Relaxed structures: Cmcm TiSi2(001) on P3121 BaZnO2(10-10)

5 cells of TiSi2(001) on 3 of BaZnO2(10-10), with [3-10] along [1-21-3]; the film is strained by +4.0% and −4.7% in the plane and +0.1% along its normal. The learned potential PET-MAD placed the film on the substrate, for up to three pairs of terminations. DFT then relaxed up to 6 Å on each side of the interface, with the rest of the substrate held and the rest of the film rigid, and the same atoms of each slab alone.

The interface (36 Ba, 72 O, 70 Si, 35 Ti and 36 Zn atoms), relaxed in r2SCAN+rVV10:
249
Lattice="5.8628 6.7012 0 -11.7255 6.7012 0 0 0 46.08" pbc="T T F"
Ba -10.751 6.277 6.881
Ba -4.889 6.277 6.881
Ba 0.974 6.277 6.881
O -7.196 6.71 7.365
O -1.333 6.71 7.365
O 4.53 6.71 7.365
O -3.762 4.282 7.865
O 2.1 4.282 7.865
O -3.762 10.984 7.865
Ba -2.122 2.219 8.507
Zn -8.244 5.579 8.466
Zn -2.381 5.579 8.466
Zn 3.482 5.579 8.466
Ba -7.984 8.92 8.507
Ba -2.122 8.92 8.507
O -9.693 7.025 9.083
O -3.83 7.025 9.083
O 2.033 7.025 9.083
O -7.486 4.763 10.047
O -1.623 4.763 10.047
O -7.486 11.465 10.047
Ba -4.829 4.463 10.264
Ba 1.034 4.463 10.264
Ba -4.829 11.164 10.264
O -0.518 1.979 10.628
Zn -10.542 7.816 10.605
Zn -4.679 7.816 10.605
Zn 1.183 7.816 10.605
O -6.381 8.681 10.628
O -0.518 8.681 10.628
O -3.425 2.486 11.402
O -9.288 9.187 11.402
O -3.425 9.187 11.402
Zn -1.711 3.363 11.464
Zn -7.574 10.064 11.464
Zn -1.711 10.064 11.464
Ba -7.784 6.713 11.824
Ba -1.921 6.713 11.824
Ba 3.942 6.713 11.824
O -10.413 6.441 12.073
O -4.55 6.441 12.073
O 1.313 6.441 12.073
O -6.682 4.189 12.947
O -0.819 4.189 12.947
O -6.682 10.89 12.947
Ba 0.904 2.234 13.579
Zn -5.362 5.584 13.579
Zn 0.501 5.584 13.579
Ba -4.959 8.935 13.579
Ba 0.904 8.935 13.579
Zn -5.362 12.286 13.579
O -6.682 6.979 14.211
O -0.819 6.979 14.211
O 5.044 6.979 14.211
O -4.535 4.746 15.092
O 1.328 4.746 15.092
O -4.535 11.447 15.092
Ba -7.781 4.467 15.334
Ba -1.918 4.467 15.334
Ba -7.78 11.169 15.334
Zn -1.716 1.117 15.684
Zn -7.579 7.818 15.684
Zn -1.716 7.818 15.684
O -9.303 8.656 15.724
O -3.44 8.656 15.724
O 2.423 8.656 15.724
O -0.509 2.512 16.511
O -6.371 9.213 16.511
O -0.509 9.213 16.511
Zn -4.647 3.351 16.551
Zn 1.215 3.351 16.551
Zn -4.647 10.052 16.551
Ba -10.712 6.701 16.901
Ba -4.849 6.701 16.901
Ba 1.014 6.701 16.901
O -7.467 6.423 17.143
O -1.604 6.423 17.143
O 4.259 6.423 17.143
O -3.75 4.189 18.024
O 2.112 4.189 18.024
O -3.75 10.89 18.024
Ba -2.027 2.234 18.656
Zn -8.293 5.584 18.656
Zn -2.43 5.584 18.656
Zn 3.432 5.584 18.656
Ba -7.89 8.935 18.656
Ba -2.027 8.935 18.656
O -9.613 6.979 19.288
O -3.75 6.979 19.288
O 2.112 6.979 19.288
O -7.467 4.746 20.169
O -1.604 4.746 20.169
O -7.467 11.447 20.169
Ba -4.849 4.467 20.412
Ba 1.014 4.467 20.412
Ba -4.849 11.169 20.412
O -0.509 1.955 20.802
Zn -10.51 7.818 20.761
Zn -4.647 7.818 20.761
Zn 1.215 7.818 20.761
O -6.371 8.656 20.802
O -0.509 8.656 20.802
O -3.436 2.535 21.445
Zn -1.734 3.347 21.599
O -3.423 9.216 21.645
Zn -7.575 10.03 21.606
Zn -1.703 10.053 21.63
O -9.298 9.175 21.669
Ba -7.793 6.73 22.005
Ba -1.834 6.707 21.983
Ba 3.934 6.76 22.034
O 1.391 6.449 22.208
O -10.496 6.47 22.225
O -4.479 6.499 22.265
O -0.681 4.254 22.891
O -6.558 4.197 23.023
O -6.497 10.712 23.045
Zn -5.214 12.075 23.639
Ba 0.649 2.02 23.711
Zn 0.651 5.537 23.706
Zn -5.358 5.634 23.693
Ba 1.167 8.868 23.783
Ba -4.719 8.809 23.966
O -2.175 1.701 24.223
O -0.649 6.815 24.498
O -6.778 6.931 24.495
O 1.482 4.251 24.848
O -4.086 11.218 24.927
O -4.386 4.687 25.034
Ba -1.85 4.299 25.136
O -6.201 12.984 25.178
Ba -7.73 10.821 25.256
Ba -7.536 4.366 25.398
Zn 4.172 7.557 25.859
Zn -7.232 7.562 26.239
Zn -0.548 7.444 26.271
Zn -4.874 12.168 26.408
O -0.517 2.408 26.497
Zn 1.161 3.489 26.521
O 1.089 8.683 26.482
O -8.999 8.808 26.502
O -2.045 8.786 26.5
O -5.878 9.022 26.452
Zn -4.465 4.936 26.869
Si 3.282 6.801 28.234
Ti 1.386 8.849 28.212
Ti -5.59 8.957 28.225
Ti -0.783 2.232 28.328
Ti -2.119 8.849 28.282
Si -7.483 6.536 28.413
Si -0.532 6.492 28.432
Si -10.919 6.76 28.444
Si -3.967 6.813 28.38
Ti -9.042 8.852 28.361
Si -2.487 4.274 28.493
Si -7.184 11.098 28.523
Si -3.609 11.068 28.453
Si -6.069 4.263 28.551
Si 1.088 4.336 28.641
Si -2.675 1.588 30.13
Si -0.373 8.217 30.129
Si 0.869 1.609 30.234
Si -4.215 4.126 30.199
Si -0.712 4.11 30.241
Si 2.871 4.137 30.245
Si -7.332 8.24 30.156
Si -3.895 8.275 30.212
Si -5.358 10.872 30.167
Ti -9.28 6.184 30.339
Ti -5.784 6.16 30.339
Ti -2.301 6.153 30.317
Ti 1.281 6.198 30.28
Ti 4.812 6.217 30.319
Si -1.9 10.813 30.265
Ti -0.86 2.192 32.046
Si -5.966 4.176 32.044
Si -2.466 4.18 32.046
Si 1.069 4.196 32.041
Si -0.468 6.754 32.036
Si 3.059 6.78 32.026
Ti -9.049 8.906 32.041
Ti -5.55 8.903 32.043
Ti -2.038 8.879 32.035
Ti 1.482 8.884 32.018
Si -7.115 10.904 32.046
Si -3.634 10.884 32.048
Si -11.015 6.755 32.065
Si -7.5 6.763 32.056
Si -3.998 6.753 32.063
Si -2.647 1.616 33.831
Si 0.871 1.616 33.831
Si -4.192 4.17 33.832
Si -0.675 4.17 33.832
Si 2.843 4.17 33.832
Ti -9.319 6.15 33.831
Ti -5.801 6.15 33.831
Ti -2.284 6.15 33.831
Ti 1.234 6.15 33.831
Ti 4.751 6.15 33.831
Si -7.337 8.317 33.831
Si -3.819 8.317 33.831
Si -0.302 8.317 33.831
Si -5.365 10.871 33.832
Si -1.847 10.871 33.832
Ti -0.848 2.217 35.572
Si -5.983 4.19 35.59
Si -2.465 4.19 35.59
Si 1.052 4.19 35.59
Si -11.034 6.724 35.591
Si -7.516 6.724 35.591
Si -3.999 6.724 35.591
Si -0.481 6.724 35.591
Si 3.036 6.724 35.591
Ti -9.056 8.918 35.572
Ti -5.538 8.918 35.572
Ti -2.021 8.918 35.572
Ti 1.497 8.918 35.572
Si -7.155 10.891 35.59
Si -3.638 10.891 35.59
Si -2.638 1.614 37.358
Si 0.879 1.615 37.358
Si -4.222 4.158 37.405
Si -0.705 4.158 37.405
Si 2.813 4.158 37.405
Ti -9.296 6.172 37.36
Ti -5.779 6.172 37.36
Ti -2.261 6.172 37.36
Ti 1.257 6.172 37.36
Ti 4.774 6.172 37.36
Si -7.328 8.316 37.358
Si -3.811 8.316 37.358
Si -0.293 8.316 37.358
Si -5.395 10.859 37.405
Si -1.877 10.859 37.405
Ti -0.838 2.194 39.083
Si -6.041 4.205 39.125
Si -2.524 4.205 39.125
Si 0.994 4.205 39.125
Ti -9.046 8.895 39.083
Ti -5.528 8.895 39.083
Ti -2.01 8.895 39.083
Ti 1.507 8.895 39.083
Si -7.214 10.906 39.125
Si -3.696 10.906 39.125
Si -10.888 6.915 39.272
Si -7.37 6.915 39.272
Si -3.852 6.915 39.272
Si -0.335 6.915 39.272
Si 3.183 6.915 39.272

The strained slab of Cmcm TiSi2(001) alone (70 Si and 35 Ti atoms), relaxed in r2SCAN+rVV10:
105
Lattice="5.8628 6.7012 0 -11.7255 6.7012 0 0 0 24" pbc="T T F"
Si -10.904 6.901 6.536
Si -7.387 6.902 6.535
Si -3.869 6.901 6.535
Si -0.351 6.901 6.535
Si 3.167 6.901 6.535
Si -6.049 4.203 6.64
Si -2.532 4.203 6.639
Si 0.986 4.204 6.64
Si -7.222 10.905 6.639
Si -3.704 10.904 6.64
Ti -0.847 2.19 6.721
Ti -9.055 8.891 6.721
Ti -5.537 8.891 6.721
Ti -2.02 8.891 6.721
Ti 1.498 8.891 6.721
Si -2.654 1.603 8.431
Si 0.864 1.604 8.431
Si -4.226 4.165 8.361
Si -0.708 4.165 8.361
Si 2.809 4.165 8.361
Ti -9.291 6.19 8.426
Ti -5.774 6.19 8.426
Ti -2.256 6.19 8.426
Ti 1.262 6.19 8.427
Ti 4.78 6.19 8.427
Si -7.344 8.305 8.431
Si -3.826 8.305 8.431
Si -0.309 8.305 8.431
Si -5.399 10.866 8.361
Si -1.881 10.866 8.361
Ti -0.857 2.208 10.226
Si -5.975 4.208 10.198
Si -2.457 4.208 10.198
Si 1.06 4.208 10.198
Si -11.022 6.742 10.215
Si -7.504 6.742 10.215
Si -3.987 6.742 10.215
Si -0.469 6.742 10.215
Si 3.049 6.742 10.215
Ti -9.065 8.909 10.226
Ti -5.548 8.909 10.226
Ti -2.03 8.909 10.226
Ti 1.488 8.909 10.226
Si -7.147 10.909 10.198
Si -3.63 10.909 10.198
Si -2.648 1.619 12.004
Si 0.869 1.619 12.004
Si -4.194 4.172 12.005
Si -0.677 4.172 12.005
Si 2.841 4.172 12.005
Ti -9.321 6.153 12.004
Ti -5.803 6.153 12.004
Ti -2.286 6.153 12.004
Ti 1.232 6.153 12.004
Ti 4.75 6.153 12.004
Si -7.339 8.32 12.004
Si -3.821 8.32 12.004
Si -0.303 8.32 12.004
Si -5.367 10.874 12.005
Si -1.849 10.873 12.005
Ti -0.85 2.219 13.744
Ti -9.058 8.921 13.744
Ti -5.54 8.921 13.744
Ti -2.022 8.921 13.744
Ti 1.495 8.921 13.744
Si -5.985 4.193 13.763
Si -2.467 4.193 13.763
Si 1.051 4.193 13.763
Si -11.036 6.727 13.764
Si -7.518 6.727 13.764
Si -4.001 6.727 13.764
Si -0.483 6.727 13.764
Si 3.035 6.727 13.764
Si -7.157 10.894 13.763
Si -3.64 10.894 13.763
Si -2.64 1.617 15.531
Si 0.878 1.617 15.531
Ti -9.298 6.175 15.533
Ti -5.781 6.175 15.533
Ti -2.263 6.175 15.533
Ti 1.255 6.175 15.533
Ti 4.772 6.175 15.533
Si -7.33 8.318 15.531
Si -3.812 8.318 15.531
Si -0.295 8.318 15.531
Si -4.224 4.161 15.577
Si -0.706 4.161 15.577
Si 2.811 4.161 15.577
Si -5.397 10.862 15.577
Si -1.879 10.862 15.577
Ti -0.839 2.197 17.256
Si -6.043 4.207 17.297
Si -2.525 4.207 17.297
Si 0.992 4.207 17.297
Ti -9.047 8.898 17.256
Ti -5.53 8.898 17.256
Ti -2.012 8.898 17.256
Ti 1.506 8.898 17.256
Si -7.216 10.909 17.297
Si -3.698 10.909 17.297
Si -10.889 6.917 17.444
Si -7.372 6.917 17.444
Si -3.854 6.917 17.444
Si -0.336 6.917 17.444
Si 3.181 6.917 17.444

The interface (36 Ba, 72 O, 70 Si, 35 Ti and 36 Zn atoms), relaxed in r2SCAN+rVV10:
249
Lattice="5.8628 6.7012 0 -11.7255 6.7012 0 0 0 46.08" pbc="T T F"
Ba -5.002 4.152 6.967
Ba 0.861 4.152 6.967
O -7.496 4.737 7.006
O -1.633 4.737 7.006
Ba -5.002 10.853 6.967
O -7.496 11.438 7.006
O -0.451 1.936 7.666
O -6.314 8.637 7.666
O -0.451 8.637 7.666
Zn -10.633 7.705 7.936
Zn -4.771 7.706 7.936
Zn 1.092 7.706 7.936
Zn -1.804 3.288 8.24
Zn -7.667 9.99 8.24
Zn -1.804 9.99 8.24
O -3.445 2.29 8.424
O -9.308 8.991 8.424
O -3.445 8.991 8.424
Ba -7.765 6.571 8.634
Ba -1.903 6.571 8.634
Ba 3.96 6.571 8.634
O -10.425 6.035 8.746
O -4.562 6.035 8.746
O 1.301 6.035 8.746
O -6.777 4.135 9.881
O -0.915 4.135 9.881
O -6.777 10.836 9.881
Zn -5.418 5.524 10.435
Zn 0.445 5.524 10.435
Zn -5.418 12.225 10.435
Ba 0.842 2.341 10.573
Ba -5.021 9.042 10.573
Ba 0.842 9.042 10.573
O -6.596 6.978 11.127
O -0.734 6.978 11.127
O 5.129 6.978 11.127
O -4.535 4.746 11.98
O 1.328 4.746 11.98
O -4.535 11.447 11.98
Ba -7.781 4.467 12.223
Ba -1.918 4.467 12.223
Ba -7.78 11.169 12.223
Zn -1.716 1.117 12.572
Zn -7.579 7.818 12.572
Zn -1.716 7.818 12.572
O -9.303 8.656 12.613
O -3.44 8.656 12.613
O 2.423 8.656 12.613
O -0.509 2.512 13.399
Zn -4.647 3.351 13.44
Zn 1.215 3.351 13.44
O -6.371 9.213 13.399
O -0.509 9.213 13.399
Zn -4.647 10.052 13.44
Ba -10.712 6.701 13.789
Ba -4.849 6.701 13.789
Ba 1.014 6.701 13.789
O -7.467 6.423 14.031
O -1.604 6.423 14.031
O 4.259 6.423 14.031
O -3.75 4.189 14.912
O 2.112 4.189 14.912
O -3.75 10.89 14.912
Ba -2.027 2.234 15.544
Zn -8.293 5.584 15.544
Zn -2.43 5.584 15.544
Zn 3.432 5.584 15.544
Ba -7.89 8.935 15.544
Ba -2.027 8.935 15.544
O -9.613 6.979 16.177
O -3.75 6.979 16.177
O 2.112 6.979 16.177
O -7.467 4.746 17.058
O -1.604 4.746 17.058
O -7.467 11.447 17.058
Ba -4.849 4.467 17.3
Ba 1.014 4.467 17.3
Ba -4.849 11.169 17.3
Zn -10.51 7.818 17.649
Zn -4.647 7.818 17.649
Zn 1.215 7.818 17.649
O -0.509 1.955 17.69
O -6.371 8.656 17.69
O -0.509 8.656 17.69
O -3.44 2.512 18.476
Zn -1.716 3.351 18.517
O -9.303 9.213 18.476
O -3.44 9.213 18.476
Zn -7.579 10.052 18.517
Zn -1.716 10.052 18.517
Ba -7.78 6.701 18.866
Ba -1.918 6.701 18.866
Ba 3.945 6.701 18.866
O -10.398 6.423 19.108
O -4.535 6.423 19.108
O 1.328 6.423 19.108
O -6.682 4.189 19.989
O -0.819 4.189 19.989
O -6.682 10.89 19.989
Ba 0.904 2.234 20.622
Zn -5.362 5.584 20.622
Zn 0.501 5.584 20.622
Ba -4.959 8.935 20.622
Ba 0.904 8.935 20.622
Zn -5.362 12.286 20.622
O 5.077 6.973 21.238
O -6.718 6.924 21.329
O -0.861 6.978 21.255
O -4.512 11.328 22.02
O -4.54 4.79 22.136
O 1.343 4.892 22.174
Ba -7.785 4.533 22.41
Ba 3.946 4.517 22.375
Ba -1.916 4.626 22.402
Zn -1.708 1.147 22.648
Zn -7.585 7.838 22.741
O -3.41 1.953 22.83
Zn -1.641 7.812 22.776
O -9.262 8.738 22.753
O -3.423 8.562 22.909
O -0.405 2.586 23.323
O -6.359 9.199 23.537
O -0.441 9.29 23.469
Zn -4.579 3.397 23.595
Zn 1.278 3.461 23.56
Zn -4.658 10.027 23.58
Ba -10.71 6.679 23.734
O 4.356 6.494 24.14
Ba -4.973 6.638 24.083
Ba 1.155 6.688 24.198
O -7.724 6.584 24.446
O -1.461 6.553 24.399
O -3.438 4.363 24.809
O 2.457 4.355 24.838
O -3.588 11.035 24.779
Ba -1.837 2.433 25.426
Ba -8.059 8.972 25.521
Ba -2.081 9.098 25.46
Zn 3.788 5.566 25.758
Zn -8.749 5.7 25.945
Zn -2.428 5.683 25.869
O -10.378 7.18 26.243
O -3.739 7.175 26.33
O 2.767 7.136 26.401
Ti -10.746 7.086 27.989
Ti -3.883 7.034 28.126
Si -6.977 11.581 28.088
Si -5.769 4.906 28.244
Si -2.135 4.881 28.226
Ti 2.942 6.991 28.187
Si -3.258 11.554 28.248
Si 1.127 4.927 28.268
Si -0.784 2.365 28.422
Si -5.633 9.006 28.363
Si 1.31 9.081 28.372
Ti -7.37 6.965 28.516
Ti -0.389 7.015 28.527
Si -8.977 9.003 28.536
Si -1.975 9.044 28.559
Si 4.842 6.406 29.945
Si -2.59 2.224 30.033
Si 0.947 2.222 30.107
Ti -4.103 4.279 30.146
Ti 2.9 4.284 30.128
Si -9.261 6.406 30.076
Si -5.635 6.367 30.121
Si -2.242 6.387 30.091
Si 1.331 6.36 30.149
Si -3.791 8.921 30.083
Ti -5.305 10.988 30.058
Ti -0.611 4.268 30.209
Si -7.216 8.951 30.175
Si -0.199 8.969 30.21
Ti -1.757 11 30.229
Si -0.824 2.277 31.92
Si -5.835 4.836 31.943
Si -2.345 4.844 31.932
Si 1.182 4.821 31.945
Ti -10.95 6.987 31.917
Ti -7.409 6.993 31.925
Ti -3.904 6.997 31.95
Ti -0.389 6.994 31.938
Ti 3.148 6.987 31.911
Si -9.015 8.985 31.945
Si -5.482 9.005 31.941
Si -2 8.991 31.945
Si 1.567 8.985 31.94
Si -7.009 11.587 31.87
Si -3.532 11.553 31.912
Si -2.546 2.263 33.718
Si 0.972 2.263 33.718
Ti -4.155 4.244 33.718
Ti -0.637 4.244 33.718
Ti 2.88 4.244 33.718
Si -9.208 6.411 33.718
Si -5.691 6.411 33.718
Si -2.173 6.411 33.718
Si 1.345 6.411 33.718
Si 4.862 6.411 33.718
Si -7.236 8.964 33.718
Si -3.719 8.964 33.718
Si -0.201 8.964 33.718
Ti -5.328 10.945 33.718
Ti -1.81 10.945 33.718
Si -0.819 2.284 35.477
Si -5.87 4.818 35.477
Si -2.353 4.818 35.477
Si 1.165 4.818 35.477
Ti -10.927 7.011 35.458
Ti -7.41 7.011 35.458
Ti -3.892 7.011 35.458
Ti -0.374 7.011 35.458
Ti 3.143 7.011 35.458
Si -9.027 8.985 35.477
Si -5.509 8.985 35.477
Si -1.991 8.985 35.477
Si 1.526 8.985 35.477
Si -7.043 11.519 35.477
Si -3.525 11.519 35.477
Ti -4.132 4.266 37.246
Ti -0.615 4.266 37.246
Ti 2.903 4.266 37.246
Si -9.2 6.409 37.245
Si -5.682 6.409 37.245
Si -2.164 6.409 37.245
Si 1.353 6.409 37.245
Si 4.871 6.409 37.245
Ti -5.305 10.967 37.246
Ti -1.787 10.967 37.246
Si -2.576 2.252 37.291
Si 0.942 2.252 37.291
Si -7.266 8.953 37.291
Si -3.749 8.953 37.291
Si -0.231 8.953 37.291
Si -0.877 2.298 39.011
Ti -10.917 6.989 38.97
Ti -7.399 6.989 38.97
Ti -3.882 6.989 38.97
Ti -0.364 6.989 38.97
Ti 3.154 6.989 38.97
Si -9.085 8.999 39.011
Si -5.568 8.999 39.011
Si -2.05 8.999 39.011
Si 1.468 8.999 39.011
Si -5.724 5.008 39.158
Si -2.206 5.008 39.158
Si 1.312 5.008 39.158
Si -6.896 11.709 39.158
Si -3.378 11.709 39.158

The interface (36 Ba, 72 O, 70 Si, 35 Ti and 36 Zn atoms), relaxed in r2SCAN+rVV10:
249
Lattice="5.8628 6.7012 0 -11.7255 6.7012 0 0 0 46.08" pbc="T T F"
O -0.645 1.656 6.696
O -6.508 8.357 6.696
O -0.645 8.357 6.696
Zn 1.134 1.402 6.971
Zn -4.728 8.104 6.971
Zn 1.134 8.104 6.971
Zn -1.572 2.989 7.627
Zn -7.434 9.69 7.627
Zn -1.572 9.69 7.627
O -3.348 2.436 7.673
O -9.21 9.137 7.673
O -3.347 9.137 7.673
Ba -7.829 6.457 7.793
Ba -1.967 6.457 7.793
Ba 3.896 6.457 7.793
O -10.328 6.549 8.186
O -4.465 6.549 8.186
O 1.398 6.549 8.186
O -6.747 4.204 8.885
O -0.884 4.204 8.885
O -6.747 10.905 8.885
Zn -5.36 5.571 9.524
Zn 0.502 5.571 9.524
Zn -5.36 12.272 9.524
Ba 0.913 2.254 9.732
Ba -4.95 8.955 9.732
Ba 0.913 8.955 9.732
O -6.766 6.934 10.215
O -0.903 6.934 10.215
O 4.96 6.934 10.215
O -4.614 4.733 11.111
O 1.249 4.733 11.111
O -4.614 11.434 11.111
Ba -7.785 4.493 11.337
Ba -1.923 4.493 11.337
Ba -7.785 11.194 11.337
Zn -1.716 1.11 11.71
Zn -7.579 7.811 11.71
Zn -1.716 7.811 11.71
O -9.303 8.656 11.773
O -3.44 8.656 11.773
O 2.423 8.656 11.773
O -0.509 2.512 12.559
Zn -4.647 3.351 12.6
Zn 1.215 3.351 12.6
O -6.371 9.213 12.559
O -0.509 9.213 12.559
Zn -4.647 10.052 12.6
Ba -10.712 6.701 12.949
Ba -4.849 6.701 12.949
Ba 1.014 6.701 12.949
O -7.467 6.423 13.192
O -1.604 6.423 13.192
O 4.259 6.423 13.192
O -3.75 4.189 14.073
O 2.112 4.189 14.073
O -3.75 10.89 14.073
Ba -2.027 2.234 14.705
Zn -8.293 5.584 14.705
Zn -2.43 5.584 14.705
Zn 3.432 5.584 14.705
Ba -7.89 8.935 14.705
Ba -2.027 8.935 14.705
O -9.613 6.979 15.337
O -3.75 6.979 15.337
O 2.112 6.979 15.337
O -7.467 4.746 16.218
O -1.604 4.746 16.218
O -7.467 11.447 16.218
Ba -4.849 4.467 16.461
Ba 1.014 4.467 16.461
Ba -4.849 11.169 16.461
Zn -10.51 7.818 16.81
Zn -4.647 7.818 16.81
Zn 1.215 7.818 16.81
O -0.509 1.955 16.85
O -6.371 8.656 16.85
O -0.509 8.656 16.85
O -3.44 2.512 17.637
O -9.303 9.213 17.637
O -3.44 9.213 17.637
Zn -1.716 3.351 17.677
Zn -7.579 10.052 17.677
Zn -1.716 10.052 17.677
Ba -7.78 6.701 18.027
Ba -1.918 6.701 18.027
Ba 3.945 6.701 18.027
O -10.398 6.423 18.269
O -4.535 6.423 18.269
O 1.328 6.423 18.269
O -6.682 4.189 19.15
O -0.819 4.189 19.15
O -6.682 10.89 19.15
Ba 0.904 2.234 19.782
Zn -5.362 5.584 19.782
Zn 0.501 5.584 19.782
Ba -4.959 8.935 19.782
Ba 0.904 8.935 19.782
Zn -5.362 12.286 19.782
O -6.682 6.979 20.415
O -0.819 6.979 20.415
O 5.044 6.979 20.415
O 1.397 4.637 21.163
O -4.508 11.317 21.22
O -4.517 4.672 21.255
Ba -1.859 4.407 21.579
Ba -7.686 11.069 21.599
Ba -1.829 11.065 21.593
O -3.256 1.994 21.784
O -9.152 8.693 21.836
O -3.316 8.663 21.894
Zn -1.578 1.085 22.023
Zn -7.468 7.784 22.04
Zn -1.615 7.786 22.068
Zn -4.527 3.277 22.744
Zn 1.278 3.324 22.667
Ba 1.148 6.788 22.688
O -0.419 2.482 22.815
Ba -10.511 6.739 22.756
O -0.409 9.196 22.808
Zn -4.589 9.999 22.753
Ba -4.746 6.762 22.865
O -6.307 9.159 22.87
O -7.308 6.288 23.466
O -1.311 6.324 23.474
O 4.669 6.288 23.489
O 2.253 4.229 24.016
O -3.526 4.082 24.156
O -3.739 10.808 24.262
Zn 3.335 5.74 24.702
Zn -2.453 5.597 24.849
Zn -8.465 5.641 24.869
O 2.159 7.256 24.908
Ba -1.933 2.228 25.191
O -3.814 6.922 25.203
O -9.838 6.992 25.179
Ba -8.313 8.95 25.31
Ba -2.317 8.881 25.4
Ba -5.316 4.998 25.82
Ba 0.682 5.408 25.757
Ba -5.497 11.863 25.859
O -1.621 4.681 26.44
O -7.819 4.789 26.516
O 3.277 4.85 26.491
Ti -1.373 4.592 28.27
Ti 2.968 4.852 28.303
Si 0.759 2.829 28.374
Ti -7.918 4.805 28.358
Si 1.228 7.065 28.543
Si -7.179 9.372 28.511
Si -0.263 9.445 28.492
Si -3.038 2.578 28.586
Si -5.984 6.932 28.638
Si -4.01 9.441 28.559
Si -9.609 6.794 28.673
Si -2.624 6.803 28.682
Si 4.686 6.868 28.677
Ti -4.416 4.8 28.923
Ti -5.536 11.489 28.929
Si 0.783 4.267 30.222
Si -0.665 6.662 30.208
Si -7.734 6.724 30.319
Si 2.858 6.72 30.339
Ti -9.312 8.793 30.347
Ti -1.086 2.099 30.4
Si -2.672 4.116 30.444
Si -6.288 4.154 30.403
Ti -2.248 8.751 30.385
Si -7.42 10.838 30.401
Si -3.746 10.888 30.426
Si -11.23 6.793 30.457
Si -4.224 6.787 30.462
Ti 1.219 8.738 30.522
Ti -5.758 8.784 30.531
Si 0.715 2.709 32.138
Si -2.821 2.595 32.236
Ti -7.905 4.793 32.246
Ti -4.399 4.789 32.205
Ti -0.855 4.786 32.213
Ti 2.628 4.783 32.2
Si -9.472 6.813 32.203
Si -6.002 6.785 32.215
Si -2.428 6.774 32.184
Si 1.045 6.772 32.188
Si 4.567 6.793 32.203
Si -7.543 9.319 32.216
Si -3.967 9.328 32.22
Si -0.512 9.32 32.228
Ti -5.55 11.498 32.203
Ti -1.121 2.041 33.995
Si -6.174 4.208 33.995
Si -2.657 4.208 33.995
Si 0.861 4.208 33.995
Si -11.238 6.762 33.995
Si -7.72 6.762 33.995
Si -4.203 6.762 33.995
Si -0.685 6.762 33.995
Si 2.833 6.762 33.995
Ti -9.329 8.743 33.995
Ti -5.812 8.743 33.995
Ti -2.294 8.743 33.995
Ti 1.224 8.743 33.995
Si -7.347 10.909 33.995
Si -3.829 10.909 33.995
Ti -7.894 4.809 35.735
Ti -4.376 4.809 35.735
Ti -0.858 4.809 35.735
Ti 2.659 4.809 35.735
Ti -5.548 11.51 35.735
Si -2.836 2.615 35.754
Si 0.681 2.615 35.754
Si -9.511 6.782 35.754
Si -5.993 6.782 35.754
Si -2.475 6.782 35.754
Si 1.042 6.782 35.754
Si 4.56 6.782 35.754
Si -7.527 9.316 35.754
Si -4.009 9.316 35.754
Si -0.491 9.316 35.754
Ti -1.099 2.064 37.523
Si -6.166 4.207 37.522
Si -2.648 4.207 37.522
Si 0.87 4.207 37.522
Ti -9.306 8.765 37.523
Ti -5.789 8.765 37.523
Ti -2.271 8.765 37.523
Ti 1.246 8.765 37.523
Si -7.338 10.908 37.522
Si -3.821 10.908 37.522
Si -11.268 6.75 37.568
Si -7.75 6.75 37.568
Si -4.232 6.75 37.568
Si -0.715 6.75 37.568
Si 2.803 6.75 37.568
Ti -7.883 4.787 39.247
Ti -4.365 4.787 39.247
Ti -0.848 4.787 39.247
Ti 2.67 4.787 39.247
Ti -5.538 11.488 39.247
Si -9.569 6.797 39.288
Si -6.051 6.797 39.288
Si -2.534 6.797 39.288
Si 0.984 6.797 39.288
Si 4.502 6.797 39.288
Si -2.69 2.806 39.435
Si 0.828 2.806 39.435
Si -7.38 9.507 39.435
Si -3.862 9.507 39.435
Si -0.345 9.507 39.435
